Relaxed structures from a DFT study of Sb on Si's site at the coherent twin boundary on (111) in SiC (F-43m)

They can include metastable forms and reference structures, such as a clean host or a free molecule. Learned potentials proposed many of the starting structures, and made any amorphous part.

A guest at one site (C168SbSi167, charge +1), relaxed in r2SCAN:
336
Lattice="9.2414 -5.3355 0 0 10.671 0 0 0 35.2273" pbc="T T T"
C 4.615 -2.664 1.866
C 7.7 -2.668 1.869
C 0 0.001 1.869
C 3.08 0.002 1.869
C 6.161 0.001 1.872
C 1.541 2.668 1.869
C 4.626 2.672 1.866
C 7.702 2.667 1.869
C 0 5.329 1.866
C 3.08 5.336 1.872
C 6.161 5.337 1.869
C 1.539 8.003 1.869
Si 6.152 -3.552 2.479
Si 1.541 -0.889 2.484
Si 4.619 -0.887 2.49
Si 7.7 -0.891 2.49
Si 0 1.78 2.484
Si 3.089 1.784 2.479
Si 6.163 1.78 2.49
Si 1.541 4.445 2.49
Si 4.622 4.448 2.49
Si 7.7 4.446 2.484
Si 0 7.105 2.479
Si 3.078 7.115 2.49
C 6.143 -3.546 4.368
C 1.539 -0.888 4.387
C 4.616 -0.885 4.387
C 7.7 -0.894 4.387
C 0 1.778 4.387
C 3.098 1.789 4.368
C 6.166 1.78 4.387
C 1.541 4.441 4.387
C 7.702 4.447 4.387
C 4.625 4.45 4.387
C 0 7.094 4.368
C 3.075 7.116 4.387
Si 7.674 -4.43 4.961
Si 3.081 -1.778 5.011
Si 6.154 -1.773 5.007
Si 1.567 0.905 4.961
Si 4.629 0.893 5.007
Si 7.7 0.881 5.007
Si 0 3.558 5.011
Si 3.087 3.563 5.007
Si 6.16 3.557 5.011
Si 1.542 6.217 5.007
Si 4.612 6.228 5.007
Si 0 8.862 4.961
C 7.561 -4.365 6.847
C 1.68 0.97 6.847
C 0 8.732 6.847
C 3.073 -1.774 6.908
C 6.14 -1.763 6.902
C 4.644 0.899 6.902
C 7.698 0.864 6.902
C 0 3.549 6.908
C 3.101 3.573 6.902
C 6.168 3.561 6.908
C 1.543 6.2 6.902
C 4.597 6.235 6.902
Si 4.614 -2.664 7.545
Si 7.671 -2.62 7.545
Sb 0 0 7.545
Si 3.137 0.003 7.545
Si 6.161 0 7.543
Si 7.675 2.618 7.545
Si 1.571 2.716 7.545
Si 4.627 2.672 7.545
Si 0 5.329 7.545
Si 3.081 5.336 7.543
Si 6.105 5.339 7.545
Si 1.566 7.953 7.545
C 4.618 -2.666 9.437
C 7.699 -2.669 9.436
C 3.08 0.003 9.437
C 6.161 0 9.436
C 1.543 2.666 9.437
C 4.623 2.669 9.437
C 7.704 2.667 9.437
C 0 5.333 9.437
C 3.081 5.336 9.436
C 6.161 5.339 9.437
C 1.538 8.003 9.437
C 0 0 9.61
Si 7.668 -4.427 10.12
Si 3.081 -1.778 10.074
Si 6.155 -1.775 10.075
Si 1.574 0.909 10.12
Si 4.626 0.893 10.075
Si 7.702 0.883 10.075
Si 0 3.558 10.073
Si 3.086 3.56 10.075
Si 6.161 3.557 10.074
Si 1.54 6.219 10.075
Si 4.615 6.229 10.075
Si 0 8.854 10.12
C 7.692 -4.44 11.982
C 3.079 -1.777 11.954
C 6.159 -1.778 11.955
C 1.55 0.895 11.982
C 4.622 0.891 11.955
C 7.702 0.888 11.955
C 0 3.556 11.954
C 3.083 3.558 11.955
C 6.163 3.558 11.954
C 1.54 6.223 11.955
C 4.62 6.227 11.955
C 0 8.882 11.982
Si 6.152 -3.551 12.604
Si 1.545 -0.891 12.602
Si 4.62 -0.887 12.591
Si 7.7 -0.89 12.591
Si 0 1.784 12.602
Si 3.09 1.784 12.604
Si 6.163 1.779 12.591
Si 1.541 4.445 12.591
Si 4.622 4.448 12.591
Si 7.697 4.444 12.602
Si 0 7.103 12.604
Si 3.079 7.114 12.591
C 6.157 -3.554 14.479
C 1.541 -0.889 14.477
C 4.62 -0.888 14.47
C 7.701 -0.89 14.471
C 0 1.78 14.477
C 3.085 1.781 14.479
C 6.162 1.779 14.471
C 1.541 4.446 14.471
C 4.622 4.447 14.471
C 7.701 4.446 14.477
C 0 7.11 14.479
C 3.08 7.115 14.471
Si 4.618 -2.666 15.108
Si 7.7 -2.667 15.108
Si 0 0 15.109
Si 3.082 0.001 15.108
Si 6.161 0 15.104
Si 1.542 2.669 15.109
Si 4.624 2.67 15.108
Si 7.701 2.666 15.109
Si 0 5.332 15.108
Si 3.081 5.336 15.104
Si 6.16 5.337 15.108
Si 1.54 8.002 15.108
C 4.619 -2.666 16.987
C 7.701 -2.667 16.987
C 0 0 16.987
C 3.081 0.001 16.987
C 6.161 0 16.985
C 1.541 2.668 16.987
C 4.623 2.669 16.987
C 7.701 2.668 16.987
C 0 5.334 16.987
C 3.081 5.336 16.985
C 6.161 5.336 16.987
C 1.54 8.003 16.987
Si 7.701 -4.446 17.619
Si 3.08 -1.778 17.619
Si 6.16 -1.778 17.618
Si 1.541 0.89 17.619
Si 4.622 0.89 17.618
Si 7.701 0.889 17.618
Si 0 3.557 17.619
Si 3.081 3.558 17.618
Si 6.162 3.558 17.619
Si 1.54 6.224 17.618
Si 4.62 6.226 17.618
Si 0 8.893 17.619
C 7.701 -4.446 19.499
C 3.08 -1.778 19.5
C 6.161 -1.778 19.499
C 1.541 0.89 19.499
C 4.621 0.89 19.499
C 7.701 0.889 19.499
C 0 3.557 19.5
C 3.081 3.558 19.499
C 6.161 3.558 19.5
C 1.54 6.225 19.499
C 4.621 6.225 19.499
C 0 8.893 19.499
Si 6.161 -3.556 20.129
Si 1.54 -0.889 20.129
Si 4.621 -0.888 20.129
Si 7.701 -0.889 20.129
Si 0 1.779 20.129
Si 3.081 1.779 20.129
Si 6.161 1.779 20.129
Si 1.54 4.447 20.129
Si 4.621 4.447 20.129
Si 7.701 4.447 20.129
Si 0 7.114 20.129
Si 3.08 7.115 20.129
C 6.161 -3.556 22.012
C 1.54 -0.889 22.012
C 4.621 -0.889 22.012
C 7.701 -0.889 22.012
C 0 1.779 22.012
C 3.081 1.779 22.012
C 6.161 1.779 22.012
C 1.54 4.447 22.012
C 4.621 4.447 22.012
C 7.701 4.447 22.012
C 0 7.115 22.012
C 3.08 7.115 22.012
Si 4.621 -2.667 22.639
Si 7.701 -2.667 22.639
Si 0 0.001 22.64
Si 3.08 0.001 22.639
Si 6.161 0.001 22.639
Si 1.54 2.668 22.639
Si 4.621 2.668 22.639
Si 7.701 2.668 22.639
Si 0 5.336 22.639
Si 3.08 5.336 22.639
Si 6.161 5.336 22.639
Si 1.54 8.004 22.639
C 4.621 -2.667 24.523
C 7.701 -2.667 24.523
C 0 0.001 24.524
C 3.08 0.001 24.523
C 6.161 0.001 24.523
C 1.54 2.668 24.523
C 4.621 2.668 24.523
C 7.701 2.668 24.523
C 0 5.336 24.523
C 3.08 5.336 24.523
C 6.161 5.336 24.523
C 1.54 8.004 24.523
Si 7.701 -4.446 25.154
Si 3.08 -1.778 25.154
Si 6.161 -1.778 25.154
Si 1.54 0.89 25.154
Si 4.621 0.89 25.154
Si 7.701 0.89 25.154
Si 0 3.558 25.154
Si 3.08 3.558 25.154
Si 6.161 3.558 25.154
Si 1.54 6.225 25.154
Si 4.621 6.225 25.154
Si 0 8.893 25.154
C 7.701 -4.446 27.046
C 3.08 -1.778 27.046
C 6.161 -1.778 27.046
C 1.54 0.89 27.046
C 4.621 0.89 27.046
C 7.701 0.89 27.046
C 0 3.558 27.046
C 3.08 3.558 27.046
C 6.161 3.558 27.046
C 1.54 6.225 27.046
C 4.62 6.225 27.046
C 0 8.893 27.046
Si 4.62 -2.667 27.668
Si 7.701 -2.667 27.668
Si 0 0.001 27.668
Si 3.08 0.001 27.668
Si 6.161 0.001 27.668
Si 1.54 2.668 27.668
Si 4.621 2.668 27.668
Si 7.701 2.668 27.668
Si 0 5.336 27.668
Si 3.08 5.336 27.668
Si 6.161 5.336 27.668
Si 1.54 8.004 27.668
C 4.62 -2.667 29.556
C 7.701 -2.667 29.556
C 0 0.001 29.556
C 3.08 0.001 29.556
C 6.161 0.001 29.556
C 1.54 2.668 29.556
C 4.62 2.668 29.556
C 7.701 2.668 29.556
C 0 5.336 29.556
C 3.08 5.336 29.556
C 6.161 5.336 29.556
C 1.54 8.004 29.556
Si 6.161 -3.556 30.179
Si 1.54 -0.889 30.179
Si 4.62 -0.889 30.179
Si 7.701 -0.889 30.179
Si 0 1.779 30.179
Si 3.08 1.779 30.179
Si 6.161 1.779 30.179
Si 1.54 4.447 30.179
Si 4.62 4.447 30.179
Si 7.701 4.447 30.179
Si 0 7.115 30.179
Si 3.08 7.115 30.179
C 6.16 -3.556 32.07
C 1.54 -0.888 32.069
C 4.62 -0.889 32.07
C 7.701 -0.889 32.07
C 0 1.779 32.069
C 3.08 1.779 32.07
C 6.161 1.779 32.07
C 1.54 4.447 32.07
C 4.62 4.447 32.07
C 7.701 4.447 32.069
C 0 7.114 32.07
C 3.08 7.115 32.07
Si 7.701 -4.446 32.69
Si 3.08 -1.778 32.689
Si 6.16 -1.778 32.691
Si 1.54 0.89 32.69
Si 4.621 0.89 32.691
Si 7.701 0.89 32.691
Si 0 3.557 32.689
Si 3.08 3.558 32.691
Si 6.161 3.558 32.689
Si 1.54 6.225 32.691
Si 4.62 6.225 32.691
Si 0 8.893 32.69
C 7.701 -4.446 34.583
C 3.079 -1.777 34.581
C 6.16 -1.778 34.584
C 1.54 0.89 34.583
C 4.621 0.89 34.584
C 7.701 0.889 34.584
C 0 3.556 34.581
C 3.081 3.558 34.584
C 6.162 3.558 34.581
C 1.54 6.225 34.584
C 4.62 6.226 34.584
C 0 8.893 34.583
Si 4.618 -2.666 35.201
Si 7.701 -2.667 35.201
Si 0 0.001 35.201
Si 3.08 0.001 35.201
Si 6.161 0.001 35.204
Si 1.54 2.668 35.201
Si 4.623 2.67 35.201
Si 7.701 2.668 35.201
Si 0 5.333 35.201
Si 3.08 5.336 35.204
Si 6.161 5.336 35.201
Si 1.54 8.004 35.201

A guest at one site (C168SbSi167, charge +1), relaxed in r2SCAN:
336
Lattice="9.2414 -5.3355 0 0 10.671 0 0 0 35.2273" pbc="T T T"
C 4.62 -2.667 1.87
C 7.702 -2.668 1.872
C 0 0 1.872
C 3.08 0 1.872
C 6.16 0.001 1.87
C 1.54 2.668 1.872
C 4.62 2.668 1.872
C 7.702 2.668 1.87
C 0 5.335 1.87
C 3.081 5.335 1.87
C 6.161 5.336 1.87
C 1.54 8.004 1.872
Si 6.16 -3.556 2.489
Si 1.54 -0.888 2.492
Si 4.621 -0.889 2.49
Si 7.7 -0.888 2.489
Si 0.001 1.778 2.492
Si 3.08 1.778 2.492
Si 6.162 1.78 2.489
Si 1.54 4.447 2.49
Si 4.622 4.447 2.489
Si 7.701 4.446 2.49
Si 0 7.113 2.489
Si 3.08 7.113 2.489
C 6.158 -3.555 4.381
C 1.54 -0.889 4.389
C 4.621 -0.889 4.384
C 7.698 -0.888 4.381
C 0 1.779 4.389
C 3.08 1.779 4.389
C 6.163 1.781 4.381
C 1.54 4.447 4.384
C 4.623 4.448 4.381
C 7.701 4.447 4.384
C 0 7.111 4.381
C 3.08 7.111 4.381
Si 6.16 -1.778 5.004
Si 9.237 -1.774 4.998
Si 1.54 0.89 5.009
Si 4.627 0.891 4.998
Si 7.701 0.89 5.002
Si 3.085 3.562 4.998
Si 6.161 3.558 5.004
Si 9.24 3.551 4.998
Si 1.54 6.225 5.004
Si 4.621 6.225 5.002
Si 7.695 6.227 4.998
Si 3.082 8.887 4.998
C 6.162 -1.779 6.901
C 9.233 -1.769 6.889
C 1.54 0.89 6.928
C 4.632 0.892 6.889
C 7.701 0.89 6.896
C 9.238 3.546 6.889
C 3.088 3.566 6.889
C 6.16 3.557 6.901
C 1.54 6.226 6.901
C 4.62 6.225 6.896
C 7.689 6.228 6.889
C 3.084 8.882 6.889
Si 7.7 -2.667 7.525
Si 3.111 -0.017 7.486
Si 6.169 -0.002 7.527
Si 9.239 0.009 7.527
Si 1.54 2.703 7.486
Si 4.621 2.669 7.525
Si 7.695 2.662 7.527
Si 3.083 5.344 7.527
Si 6.152 5.334 7.527
Si 9.211 5.318 7.486
Si 1.54 8.003 7.525
Si 4.626 7.998 7.527
C 7.707 -2.671 9.428
C 3.218 -0.079 9.378
C 6.184 -0.007 9.427
C 9.236 0.024 9.427
C 4.615 2.665 9.428
C 7.683 2.652 9.427
C 1.54 2.827 9.378
C 6.138 5.329 9.427
C 9.103 5.256 9.378
C 3.085 5.359 9.427
C 1.54 8.01 9.428
C 4.638 7.988 9.427
Si 6.164 -1.78 10.061
Si 9.211 -1.73 10.064
Sb 1.54 0.89 10.068
Si 4.677 0.892 10.064
Si 7.701 0.89 10.063
Si 9.215 3.507 10.064
Si 3.11 3.605 10.064
Si 6.157 3.555 10.061
Si 1.54 6.23 10.061
Si 4.62 6.225 10.063
Si 7.644 6.227 10.064
Si 3.107 8.843 10.064
C 7.701 -4.445 11.95
C 3.08 -1.778 11.95
C 6.161 -1.778 11.948
C 4.62 0.89 11.95
C -0.001 3.557 11.95
C 3.081 3.557 11.95
C 6.161 3.558 11.948
C 1.54 6.225 11.948
C 0 8.893 11.95
C 7.701 0.89 11.95
C 4.62 6.225 11.95
C 1.54 0.89 12.127
Si 6.156 -3.554 12.59
Si 9.208 -3.537 12.634
Si 4.623 -0.89 12.588
Si 7.696 -0.886 12.589
Si 3.114 1.798 12.634
Si 6.166 1.782 12.59
Si 1.54 4.45 12.588
Si 4.625 4.45 12.589
Si 7.698 4.445 12.588
Si 0 7.109 12.59
Si 3.08 7.109 12.59
Si 1.54 9.744 12.634
C 6.16 -3.555 14.47
C 9.231 -3.551 14.496
C 4.62 -0.888 14.469
C 7.699 -0.889 14.47
C 3.09 1.785 14.496
C 6.162 1.78 14.47
C 1.54 4.446 14.469
C 4.622 4.447 14.47
C 7.701 4.447 14.469
C 0 7.113 14.47
C 3.079 7.113 14.47
C 1.54 9.77 14.496
Si 4.619 -2.668 15.106
Si 7.692 -2.662 15.119
Si 3.084 -0.002 15.116
Si 6.16 0.002 15.106
Si 9.24 -0.001 15.106
Si 1.54 2.673 15.116
Si 4.63 2.674 15.119
Si 7.702 2.668 15.106
Si 3.081 5.335 15.106
Si 6.161 5.337 15.106
Si 9.237 5.334 15.116
Si 1.54 7.993 15.119
C 9.24 -5.336 16.992
C 4.619 -2.667 16.985
C 7.697 -2.665 16.994
C 3.081 0 16.992
C 6.16 0.001 16.985
C 1.54 2.669 16.992
C 4.625 2.671 16.994
C 7.702 2.668 16.985
C -0.001 5.335 16.985
C 3.08 5.335 16.985
C 6.161 5.337 16.985
C 1.54 7.999 16.994
Si 7.699 -4.445 17.623
Si 6.158 -1.776 17.623
Si 9.24 -1.777 17.623
Si 1.54 0.89 17.623
Si 4.622 0.89 17.623
Si 7.701 0.89 17.619
Si 3.082 3.558 17.623
Si 6.164 3.559 17.623
Si 1.54 6.222 17.623
Si 4.62 6.225 17.619
Si 0 8.891 17.623
Si 3.08 8.891 17.623
C 7.7 -4.446 19.502
C 3.08 -1.779 19.502
C 6.159 -1.777 19.502
C 1.54 0.89 19.502
C 4.621 0.89 19.502
C 7.701 0.89 19.5
C -0.001 3.558 19.502
C 3.081 3.558 19.502
C 6.162 3.558 19.502
C 1.54 6.223 19.502
C 4.62 6.225 19.5
C 0 8.892 19.502
Si 6.16 -3.556 20.133
Si 1.54 -0.889 20.133
Si 4.62 -0.889 20.134
Si 7.7 -0.889 20.133
Si -0.001 1.779 20.133
Si 3.08 1.779 20.133
Si 6.161 1.779 20.133
Si 1.54 4.446 20.134
Si 4.621 4.447 20.133
Si 7.701 4.447 20.134
Si 0 7.114 20.133
Si 3.08 7.114 20.133
C 6.16 -3.557 22.014
C 1.54 -0.889 22.014
C 4.62 -0.889 22.015
C 7.701 -0.889 22.014
C 0 1.779 22.014
C 3.08 1.779 22.014
C 6.161 1.779 22.014
C 1.54 4.446 22.015
C 4.621 4.447 22.014
C 7.701 4.447 22.015
C 0 7.114 22.014
C 3.08 7.114 22.014
Si 4.62 -2.667 22.644
Si 7.701 -2.667 22.643
Si 0 0 22.644
Si 3.08 0 22.644
Si 6.161 0 22.644
Si 1.54 2.668 22.644
Si 4.621 2.668 22.643
Si 7.701 2.668 22.644
Si 0 5.336 22.644
Si 3.08 5.336 22.644
Si 6.161 5.336 22.644
Si 1.54 8.003 22.643
C 4.62 -2.668 24.526
C 7.701 -2.667 24.526
C 0 0 24.526
C 3.08 0 24.526
C 6.161 0 24.526
C 1.54 2.668 24.526
C 4.621 2.668 24.526
C 7.701 2.668 24.526
C 0 5.336 24.526
C 3.08 5.336 24.526
C 6.161 5.336 24.526
C 1.54 8.003 24.526
Si 7.701 -4.446 25.159
Si 3.08 -1.778 25.159
Si 6.161 -1.778 25.158
Si 1.54 0.89 25.159
Si 4.621 0.89 25.159
Si 7.701 0.89 25.159
Si 0 3.557 25.159
Si 3.08 3.557 25.159
Si 6.161 3.557 25.158
Si 1.54 6.225 25.158
Si 4.621 6.225 25.159
Si 0 8.893 25.159
C 7.701 -4.446 27.048
C 3.08 -1.778 27.048
C 6.161 -1.778 27.048
C 1.54 0.89 27.049
C 4.621 0.89 27.048
C 7.701 0.89 27.048
C 0 3.557 27.048
C 3.08 3.557 27.048
C 6.161 3.557 27.048
C 1.54 6.225 27.048
C 4.621 6.225 27.048
C 0 8.893 27.048
Si 4.621 -2.667 27.673
Si 7.701 -2.667 27.673
Si 0 0 27.673
Si 3.08 0 27.673
Si 6.161 0 27.673
Si 1.54 2.668 27.673
Si 4.621 2.668 27.673
Si 7.701 2.668 27.673
Si 0 5.336 27.673
Si 3.08 5.336 27.673
Si 6.161 5.336 27.673
Si 1.54 8.004 27.673
C 4.621 -2.667 29.559
C 7.701 -2.667 29.559
C 0 0 29.559
C 3.08 0 29.559
C 6.161 0 29.559
C 1.54 2.668 29.559
C 4.621 2.668 29.559
C 7.701 2.668 29.559
C 0 5.336 29.559
C 3.08 5.336 29.559
C 6.161 5.336 29.559
C 1.54 8.004 29.559
Si 6.161 -3.557 30.184
Si 1.54 -0.889 30.184
Si 4.621 -0.889 30.184
Si 7.701 -0.889 30.184
Si 0 1.779 30.184
Si 3.08 1.779 30.184
Si 6.161 1.779 30.184
Si 1.54 4.447 30.184
Si 4.621 4.447 30.184
Si 7.701 4.447 30.184
Si 0 7.114 30.184
Si 3.08 7.114 30.184
C 6.161 -3.557 32.072
C 1.54 -0.889 32.072
C 4.621 -0.889 32.072
C 7.701 -0.889 32.072
C 0 1.779 32.072
C 3.08 1.779 32.072
C 6.161 1.779 32.072
C 1.54 4.447 32.072
C 4.621 4.447 32.072
C 7.701 4.447 32.072
C 0 7.114 32.072
C 3.08 7.114 32.072
Si 7.701 -4.446 32.695
Si 3.08 -1.778 32.695
Si 6.161 -1.778 32.695
Si 1.54 0.89 32.695
Si 4.62 0.89 32.695
Si 7.701 0.89 32.694
Si 0 3.557 32.695
Si 3.08 3.557 32.695
Si 6.161 3.557 32.695
Si 1.54 6.225 32.695
Si 4.621 6.225 32.694
Si 0 8.893 32.695
C 7.701 -4.446 34.585
C 3.08 -1.778 34.585
C 6.161 -1.778 34.585
C 1.54 0.89 34.586
C 4.62 0.89 34.585
C 7.701 0.89 34.585
C 0 3.557 34.585
C 3.08 3.557 34.585
C 6.161 3.557 34.585
C 1.54 6.225 34.585
C 4.621 6.225 34.585
C 0 8.893 34.585
Si 4.621 -2.667 35.205
Si 7.702 -2.668 35.206
Si 0 0 35.206
Si 3.08 0 35.206
Si 6.161 0 35.205
Si 1.54 2.668 35.206
Si 4.62 2.668 35.206
Si 7.701 2.668 35.205
Si 0 5.336 35.205
Si 3.08 5.336 35.205
Si 6.161 5.336 35.205
Si 1.54 8.004 35.206

A guest at one site (C168SbSi167, charge +1), relaxed in r2SCAN:
336
Lattice="9.2414 -5.3355 0 0 10.671 0 0 0 35.2273" pbc="T T T"
C 7.683 -2.657 1.852
C 0.001 0.001 1.872
C 3.079 0.001 1.872
C 6.157 0.004 1.871
C 9.24 -0.005 1.871
C 1.54 2.667 1.872
C 4.639 2.679 1.852
C 7.706 2.67 1.871
C 3.082 5.331 1.871
C 6.164 5.34 1.871
C 1.54 7.983 1.852
C 4.615 8.005 1.871
Si 9.214 -3.541 2.446
Si 3.108 1.795 2.446
Si 1.54 9.751 2.446
Si 4.622 -0.89 2.495
Si 7.695 -0.883 2.492
Si 6.169 1.782 2.492
Si 9.24 1.771 2.492
Si 1.54 4.448 2.495
Si 7.7 4.446 2.495
Si 4.627 4.452 2.492
Si 3.082 7.106 2.492
Si 6.153 7.117 2.492
C 9.101 -3.476 4.333
C 3.221 1.86 4.333
C 1.54 9.62 4.333
C 4.616 -0.886 4.392
C 7.682 -0.874 4.388
C 6.184 1.788 4.388
C 9.238 1.755 4.388
C 1.54 4.441 4.392
C 7.706 4.45 4.392
C 4.64 4.462 4.388
C 3.084 7.09 4.388
C 6.138 7.124 4.388
Si 6.156 -1.776 5.025
Si 9.214 -1.728 5.025
Sb 1.54 0.89 5.021
Si 4.678 0.889 5.025
Si 7.701 0.89 5.023
Si 9.212 3.509 5.025
Si 3.108 3.607 5.025
Si 6.165 3.56 5.025
Si 1.54 6.22 5.025
Si 4.621 6.225 5.023
Si 7.644 6.224 5.025
Si 3.11 8.844 5.025
C 7.702 -4.445 6.911
C 3.08 -1.778 6.911
C 6.161 -1.778 6.911
C 4.62 0.89 6.911
C 7.701 0.89 6.91
C 0 3.557 6.911
C 3.08 3.557 6.911
C 6.161 3.557 6.911
C 1.54 6.225 6.911
C 4.621 6.225 6.91
C 0.001 8.893 6.911
C 1.54 0.89 7.081
Si 4.624 -2.671 7.554
Si 7.698 -2.666 7.556
Si 3.113 -0.018 7.597
Si 6.166 -0.001 7.554
Si 9.24 0.005 7.554
Si 1.54 2.705 7.597
Si 4.623 2.67 7.556
Si 7.697 2.665 7.554
Si 3.082 5.341 7.554
Si 6.156 5.334 7.554
Si 9.209 5.317 7.597
Si 1.54 8.001 7.556
C 4.621 -2.668 9.441
C 7.702 -2.668 9.443
C 6.162 0 9.441
C 4.62 2.668 9.443
C 7.701 2.667 9.441
C 0 5.337 9.441
C 3.081 5.337 9.441
C 6.16 5.336 9.441
C 1.54 8.005 9.443
C 3.09 -0.005 9.465
C 1.54 2.679 9.465
C 9.232 5.33 9.465
Si 6.161 -1.778 10.076
Si 9.237 -1.773 10.085
Si 1.54 0.89 10.085
Si 4.628 0.891 10.085
Si 7.701 0.89 10.076
Si 3.085 3.563 10.085
Si 6.161 3.557 10.076
Si 9.239 3.551 10.085
Si 1.54 6.225 10.076
Si 4.621 6.225 10.076
Si 7.694 6.227 10.085
Si 3.083 8.886 10.085
C 7.699 -4.445 11.961
C 6.16 -1.778 11.955
C 9.239 -1.777 11.961
C 1.54 0.89 11.96
C 4.623 0.891 11.961
C 7.701 0.89 11.955
C 3.083 3.559 11.961
C 6.162 3.558 11.955
C 1.54 6.224 11.955
C 4.621 6.225 11.955
C 0 8.89 11.961
C 3.081 8.89 11.961
Si 6.159 -3.556 12.592
Si 9.24 -3.556 12.593
Si 4.621 -0.889 12.592
Si 7.699 -0.888 12.592
Si 3.082 1.78 12.593
Si 6.163 1.78 12.592
Si 1.54 4.447 12.592
Si 4.623 4.448 12.592
Si 7.701 4.446 12.592
Si 0 7.112 12.592
Si 3.08 7.112 12.592
Si 1.54 9.781 12.593
C 6.16 -3.556 14.471
C 1.54 -0.889 14.472
C 4.621 -0.889 14.471
C 7.7 -0.888 14.471
C 0 1.779 14.472
C 3.081 1.779 14.472
C 6.162 1.779 14.471
C 1.54 4.447 14.471
C 4.622 4.447 14.471
C 7.701 4.447 14.471
C 0 7.113 14.471
C 3.08 7.113 14.471
Si 4.62 -2.667 15.103
Si 7.701 -2.667 15.103
Si 0 0 15.103
Si 3.081 0 15.103
Si 6.161 0.001 15.103
Si 1.54 2.668 15.103
Si 4.621 2.668 15.103
Si 7.702 2.668 15.103
Si 0 5.335 15.103
Si 3.081 5.335 15.103
Si 6.161 5.336 15.103
Si 1.54 8.003 15.103
C 4.621 -2.667 16.984
C 7.701 -2.667 16.984
C 0 0 16.984
C 3.081 0 16.984
C 6.161 0.001 16.984
C 1.54 2.668 16.984
C 4.621 2.668 16.984
C 7.702 2.668 16.984
C 0 5.336 16.984
C 3.081 5.336 16.984
C 6.161 5.336 16.984
C 1.54 8.003 16.984
Si 7.701 -4.446 17.614
Si 3.08 -1.778 17.614
Si 6.161 -1.778 17.614
Si 1.54 0.89 17.614
Si 4.621 0.89 17.614
Si 7.701 0.89 17.614
Si 0 3.557 17.614
Si 3.081 3.557 17.614
Si 6.161 3.557 17.614
Si 1.54 6.225 17.614
Si 4.621 6.225 17.614
Si 0 8.893 17.614
C 7.701 -4.446 19.496
C 3.08 -1.778 19.496
C 6.161 -1.778 19.496
C 1.54 0.89 19.496
C 4.621 0.89 19.496
C 7.701 0.89 19.496
C 0 3.557 19.496
C 3.081 3.557 19.496
C 6.161 3.557 19.496
C 1.54 6.225 19.496
C 4.621 6.225 19.496
C 0 8.893 19.496
Si 6.161 -3.557 20.124
Si 1.54 -0.889 20.124
Si 4.621 -0.889 20.124
Si 7.701 -0.889 20.124
Si 0 1.779 20.124
Si 3.081 1.779 20.124
Si 6.161 1.779 20.124
Si 1.54 4.447 20.124
Si 4.621 4.447 20.124
Si 7.701 4.447 20.124
Si 0 7.114 20.124
Si 3.081 7.114 20.124
C 6.161 -3.557 22.009
C 1.54 -0.889 22.009
C 4.621 -0.889 22.009
C 7.701 -0.889 22.009
C 0 1.779 22.009
C 3.08 1.779 22.009
C 6.161 1.779 22.009
C 1.54 4.447 22.009
C 4.621 4.447 22.009
C 7.701 4.447 22.009
C 0 7.114 22.009
C 3.081 7.114 22.009
Si 4.621 -2.667 22.635
Si 7.701 -2.667 22.635
Si 0 0 22.635
Si 3.081 0 22.635
Si 6.161 0 22.635
Si 1.54 2.668 22.635
Si 4.621 2.668 22.635
Si 7.701 2.668 22.635
Si 0 5.336 22.635
Si 3.08 5.336 22.635
Si 6.161 5.336 22.635
Si 1.54 8.004 22.635
C 4.621 -2.667 24.521
C 7.701 -2.667 24.521
C 0 0 24.521
C 3.081 0 24.521
C 6.161 0 24.521
C 1.54 2.668 24.521
C 4.621 2.668 24.521
C 7.701 2.668 24.521
C 0 5.336 24.521
C 3.08 5.336 24.521
C 6.161 5.336 24.521
C 1.54 8.004 24.521
Si 7.701 -4.446 25.15
Si 3.08 -1.778 25.15
Si 6.161 -1.778 25.15
Si 1.54 0.89 25.15
Si 4.621 0.89 25.15
Si 7.701 0.89 25.15
Si 0 3.557 25.15
Si 3.08 3.557 25.15
Si 6.161 3.557 25.15
Si 1.54 6.225 25.15
Si 4.621 6.225 25.15
Si 0 8.893 25.15
C 7.701 -4.446 27.043
C 3.08 -1.778 27.043
C 6.161 -1.778 27.043
C 1.54 0.89 27.043
C 4.621 0.89 27.043
C 7.701 0.89 27.043
C 0 3.557 27.043
C 3.08 3.557 27.043
C 6.161 3.557 27.043
C 1.54 6.225 27.043
C 4.621 6.225 27.043
C 0 8.893 27.043
Si 4.621 -2.667 27.664
Si 7.701 -2.667 27.664
Si 0 0.001 27.663
Si 3.08 0.001 27.663
Si 6.161 0 27.664
Si 1.54 2.668 27.663
Si 4.621 2.668 27.664
Si 7.701 2.668 27.664
Si 0 5.336 27.664
Si 3.08 5.336 27.664
Si 6.161 5.336 27.664
Si 1.54 8.004 27.664
C 4.62 -2.667 29.554
C 7.701 -2.667 29.554
C 0 0.001 29.553
C 3.08 0.001 29.553
C 6.161 0.001 29.554
C 1.54 2.668 29.553
C 4.621 2.668 29.554
C 7.701 2.668 29.554
C 0 5.336 29.554
C 3.08 5.336 29.554
C 6.161 5.336 29.554
C 1.54 8.004 29.554
Si 6.161 -3.557 30.175
Si 1.54 -0.889 30.175
Si 4.62 -0.889 30.174
Si 7.701 -0.889 30.175
Si 0 1.779 30.175
Si 3.08 1.779 30.175
Si 6.161 1.779 30.175
Si 1.54 4.446 30.174
Si 4.621 4.447 30.175
Si 7.702 4.447 30.174
Si 0 7.114 30.175
Si 3.08 7.114 30.175
C 6.16 -3.556 32.068
C 1.54 -0.889 32.067
C 4.619 -0.888 32.065
C 7.701 -0.889 32.068
C 0 1.779 32.067
C 3.08 1.779 32.067
C 6.161 1.779 32.068
C 1.54 4.445 32.065
C 4.621 4.447 32.068
C 7.702 4.447 32.065
C 0 7.114 32.068
C 3.08 7.114 32.068
Si 7.701 -4.446 32.686
Si 3.08 -1.778 32.686
Si 6.158 -1.777 32.685
Si 1.54 0.89 32.685
Si 4.621 0.89 32.686
Si 7.701 0.89 32.688
Si 0 3.557 32.686
Si 3.08 3.557 32.686
Si 6.163 3.559 32.685
Si 1.54 6.222 32.685
Si 4.621 6.225 32.688
Si 0 8.893 32.686
C 7.701 -4.444 34.58
C 6.155 -1.775 34.577
C 9.24 -1.779 34.58
C 1.54 0.89 34.581
C 4.621 0.891 34.58
C 7.701 0.89 34.583
C 3.082 3.557 34.58
C 6.167 3.561 34.577
C 1.54 6.219 34.577
C 4.621 6.225 34.583
C 0.001 8.892 34.58
C 3.079 8.892 34.58
Si 4.619 -2.667 35.201
Si 7.693 -2.662 35.19
Si -0.001 0 35.196
Si 3.081 0 35.196
Si 6.159 0.002 35.201
Si 1.54 2.669 35.196
Si 4.629 2.673 35.19
Si 7.703 2.669 35.201
Si -0.001 5.334 35.201
Si 3.081 5.334 35.201
Si 6.162 5.338 35.201
Si 1.54 7.994 35.19
